Relaxed structures from a DFT study of CNC(CH2)NC adsorbed on Co/Si-terminated CoSi(100)

They can include metastable forms and reference structures, such as a clean host or a free molecule. Learned potentials proposed many of the starting structures, and made any amorphous part.

A slab (C4Co48H2N2Si48), relaxed in rev-vdW-DF2 with the first 48 atoms held:
104
Lattice="12.4992 0 0 -3.1248 9.3744 0 0 0 25" pbc="T T F"
Co 0 2.219 6
Co 6.25 2.219 6
Co 3.125 5.344 6
Co 9.374 5.344 6
Co 0 8.469 6
Co 6.25 8.469 6
Si 0.983 0 6.055
Si 7.232 0 6.055
Si 4.107 3.125 6.055
Si 10.357 3.125 6.055
Si 0.983 6.25 6.055
Si 7.232 6.25 6.055
Si 4.687 0.58 6.874
Si 10.937 0.58 6.874
Co 2.468 1.562 6.929
Co 8.718 1.562 6.929
Si 1.562 3.704 6.874
Si 7.812 3.704 6.874
Co -0.657 4.687 6.929
Co 5.593 4.687 6.929
Si -1.562 6.829 6.874
Si 4.687 6.829 6.874
Co 2.468 7.812 6.929
Co 8.718 7.812 6.929
Co 4.687 2.468 8.21
Co 10.937 2.468 8.21
Co 1.562 5.593 8.21
Co 7.812 5.593 8.21
Co -1.562 8.718 8.21
Co 4.687 8.718 8.21
Si 0.58 1.562 8.264
Si 6.829 1.562 8.264
Si 3.704 4.687 8.264
Si 9.954 4.687 8.264
Si 0.58 7.812 8.264
Si 6.829 7.812 8.264
Co 5.344 0 9.139
Co 11.594 0 9.139
Si 3.125 0.983 9.084
Si 9.374 0.983 9.084
Co 2.219 3.125 9.139
Co 8.469 3.125 9.139
Si 0 4.107 9.084
Si 6.25 4.107 9.084
Co -0.906 6.25 9.139
Co 5.344 6.25 9.139
Si 3.125 7.232 9.084
Si 9.374 7.232 9.084
Co 0.011 2.213 10.415
Co 6.263 2.213 10.428
Co 3.14 5.34 10.425
Co 9.383 5.357 10.433
Co 0.019 8.474 10.426
Co 6.26 8.463 10.422
Si 0.988 0.001 10.485
Si 4.109 3.13 10.494
Si 10.356 3.126 10.481
Si 0.989 6.246 10.49
Si 7.232 6.256 10.505
Si 4.111 9.367 10.498
Si 4.708 0.564 11.299
Si 10.942 0.574 11.301
Co 8.735 1.539 11.307
Co 2.477 1.559 11.334
Si 1.578 3.693 11.305
Si 7.813 3.695 11.308
Co -0.65 4.665 11.29
Co 5.607 4.659 11.315
Si -1.552 6.819 11.305
Si 4.697 6.813 11.309
Co 2.494 7.776 11.316
Co 8.716 7.824 11.363
Co 4.724 2.479 12.606
Co 10.984 2.482 12.599
Co 1.598 5.574 12.606
Co 7.854 5.608 12.623
Co -1.506 8.728 12.593
Co 4.75 8.737 12.626
Si 0.593 1.52 12.779
Si 6.853 1.547 12.846
Si 9.98 4.667 12.844
Si 0.622 7.769 12.845
Si 3.72 4.636 12.889
Si 6.863 7.782 12.884
Co 8.463 3.065 13.421
Si 0.046 4.075 13.431
Co -0.912 6.195 13.42
Co 5.326 6.189 13.412
Co 2.225 9.307 13.403
Si 3.248 0.89 13.454
Si 9.458 0.952 13.455
Si 6.337 4.064 13.478
Si 3.224 7.174 13.472
Si 9.485 7.175 13.49
Co 2.195 2.962 13.568
Co 8.523 9.293 13.552
C 11.974 0.339 15.234
C 1.835 2.661 15.264
N -0.218 0.726 16.33
N 1.459 2.369 16.374
C 0.578 1.572 17.089
C 0.495 1.616 18.431
H -0.21 0.976 18.953
H 1.133 2.292 18.992

A slab (C4Co48H2N2Si48), relaxed in rev-vdW-DF2 with the first 48 atoms held:
104
Lattice="12.4992 0 0 -3.1248 9.3744 0 0 0 25" pbc="T T F"
Co 0 2.219 6
Co 6.25 2.219 6
Co 3.125 5.344 6
Co 9.374 5.344 6
Co 0 8.469 6
Co 6.25 8.469 6
Si 0.983 0 6.055
Si 7.232 0 6.055
Si 4.107 3.125 6.055
Si 10.357 3.125 6.055
Si 0.983 6.25 6.055
Si 7.232 6.25 6.055
Si 4.687 0.58 6.874
Si 10.937 0.58 6.874
Co 2.468 1.562 6.929
Co 8.718 1.562 6.929
Si 1.562 3.704 6.874
Si 7.812 3.704 6.874
Co -0.657 4.687 6.929
Co 5.593 4.687 6.929
Si -1.562 6.829 6.874
Si 4.687 6.829 6.874
Co 2.468 7.812 6.929
Co 8.718 7.812 6.929
Co 4.687 2.468 8.21
Co 10.937 2.468 8.21
Co 1.562 5.593 8.21
Co 7.812 5.593 8.21
Co -1.562 8.718 8.21
Co 4.687 8.718 8.21
Si 0.58 1.562 8.264
Si 6.829 1.562 8.264
Si 3.704 4.687 8.264
Si 9.954 4.687 8.264
Si 0.58 7.812 8.264
Si 6.829 7.812 8.264
Co 5.344 0 9.139
Co 11.594 0 9.139
Si 3.125 0.983 9.084
Si 9.374 0.983 9.084
Co 2.219 3.125 9.139
Co 8.469 3.125 9.139
Si 0 4.107 9.084
Si 6.25 4.107 9.084
Co -0.906 6.25 9.139
Co 5.344 6.25 9.139
Si 3.125 7.232 9.084
Si 9.374 7.232 9.084
Co 0.013 2.234 10.431
Co 6.261 2.213 10.429
Co 3.137 5.338 10.426
Co 9.386 5.347 10.427
Co 0.021 8.466 10.417
Co 6.256 8.462 10.422
Si 0.986 0.014 10.474
Si 4.108 3.123 10.495
Si 10.361 3.13 10.5
Si 0.988 6.25 10.491
Si 7.23 6.244 10.497
Si 4.108 9.369 10.497
Si 4.692 0.566 11.306
Si 10.947 0.574 11.306
Co 2.483 1.536 11.305
Co 8.736 1.531 11.312
Si 1.57 3.692 11.311
Si 7.821 3.687 11.306
Co 5.616 4.658 11.316
Si -1.534 6.825 11.28
Si 4.693 6.817 11.306
Co 2.491 7.785 11.311
Co 8.707 7.821 11.318
Co -0.661 4.697 11.368
Co 4.724 2.483 12.611
Co 10.98 2.455 12.62
Co 1.599 5.606 12.606
Co 7.864 5.6 12.628
Co -1.517 8.711 12.56
Co 4.741 8.738 12.628
Si 6.847 1.54 12.844
Si 3.725 4.665 12.847
Si 0.608 7.783 12.844
Si 0.61 1.523 12.851
Si 9.993 4.618 12.865
Si 6.848 7.786 12.857
Co 2.201 3.063 13.416
Co 8.461 3.051 13.421
Co 5.33 6.19 13.409
Si 9.446 7.134 13.365
Co 2.198 9.317 13.414
Si 3.209 0.933 13.47
Si 9.469 0.931 13.469
Si 0.099 4.051 13.507
Si 6.34 4.055 13.474
Si 3.214 7.191 13.476
Co -0.906 6.176 13.557
Co 8.532 9.234 13.558
C -1.119 6.698 15.23
C 9.03 9.032 15.239
N -1.323 7.185 16.314
N 9.511 8.844 16.331
C -2.051 8.114 17.044
C -1.855 8.293 18.365
H -1.109 7.703 18.888
H -2.442 9.031 18.905

A slab (C4Co48H2N2Si48), relaxed in rev-vdW-DF2 with the first 48 atoms held:
104
Lattice="12.4992 0 0 -3.1248 9.3744 0 0 0 25" pbc="T T F"
Co 0 2.219 6
Co 6.25 2.219 6
Co 3.125 5.344 6
Co 9.374 5.344 6
Co 0 8.469 6
Co 6.25 8.469 6
Si 0.983 0 6.055
Si 7.232 0 6.055
Si 4.107 3.125 6.055
Si 10.357 3.125 6.055
Si 0.983 6.25 6.055
Si 7.232 6.25 6.055
Si 4.687 0.58 6.874
Si 10.937 0.58 6.874
Co 2.468 1.562 6.929
Co 8.718 1.562 6.929
Si 1.562 3.704 6.874
Si 7.812 3.704 6.874
Co -0.657 4.687 6.929
Co 5.593 4.687 6.929
Si -1.562 6.829 6.874
Si 4.687 6.829 6.874
Co 2.468 7.812 6.929
Co 8.718 7.812 6.929
Co 4.687 2.468 8.21
Co 10.937 2.468 8.21
Co 1.562 5.593 8.21
Co 7.812 5.593 8.21
Co -1.562 8.718 8.21
Co 4.687 8.718 8.21
Si 0.58 1.562 8.264
Si 6.829 1.562 8.264
Si 3.704 4.687 8.264
Si 9.954 4.687 8.264
Si 0.58 7.812 8.264
Si 6.829 7.812 8.264
Co 5.344 0 9.139
Co 11.594 0 9.139
Si 3.125 0.983 9.084
Si 9.374 0.983 9.084
Co 2.219 3.125 9.139
Co 8.469 3.125 9.139
Si 0 4.107 9.084
Si 6.25 4.107 9.084
Co -0.906 6.25 9.139
Co 5.344 6.25 9.139
Si 3.125 7.232 9.084
Si 9.374 7.232 9.084
Co 0.008 2.205 10.426
Co 6.26 2.219 10.424
Co 3.137 5.34 10.426
Co 9.407 5.343 10.419
Co 0.014 8.461 10.426
Co 6.253 8.48 10.43
Si 0.982 0.006 10.495
Si 7.232 0.01 10.503
Si 4.102 3.121 10.495
Si 10.364 3.113 10.496
Si 0.99 6.242 10.496
Si 7.241 6.261 10.456
Si 4.692 0.56 11.306
Si 10.941 0.563 11.329
Co 2.482 1.531 11.318
Si 1.567 3.68 11.307
Si 7.829 3.708 11.283
Co -0.626 4.641 11.308
Co 5.588 4.694 11.3
Si -1.526 6.816 11.281
Si 4.695 6.819 11.33
Co 2.492 7.782 11.317
Co 8.723 7.812 11.317
Co 8.7 1.593 11.373
Co 7.854 5.601 12.538
Co 10.957 2.433 12.629
Co 4.722 2.469 12.614
Co 1.616 5.603 12.618
Co -1.528 8.726 12.607
Co 4.725 8.742 12.636
Si 10.002 4.631 12.82
Si 6.809 7.753 12.75
Si 0.583 1.497 12.904
Si 6.856 1.531 12.884
Si 3.73 4.671 12.875
Si 0.605 7.789 12.854
Co 2.197 3.057 13.409
Si 6.272 4.03 13.361
Co -0.901 6.173 13.386
Si 9.513 7.11 13.388
Co 2.205 9.309 13.421
Si 3.207 0.928 13.476
Si 9.406 0.961 13.52
Si 0.094 4.042 13.472
Si 3.227 7.184 13.469
Co 8.44 3.136 13.594
Co 5.395 6.122 13.572
Co 8.41 9.18 13.596
C 8.097 4.123 15.04
C 8.08 8.277 15.094
C 5.588 6.146 15.707
N 7.783 5.039 15.796
C 7 6.179 15.759
N 7.682 7.359 15.803
H 5.1 7.072 16.02
H 5.11 5.228 16.055
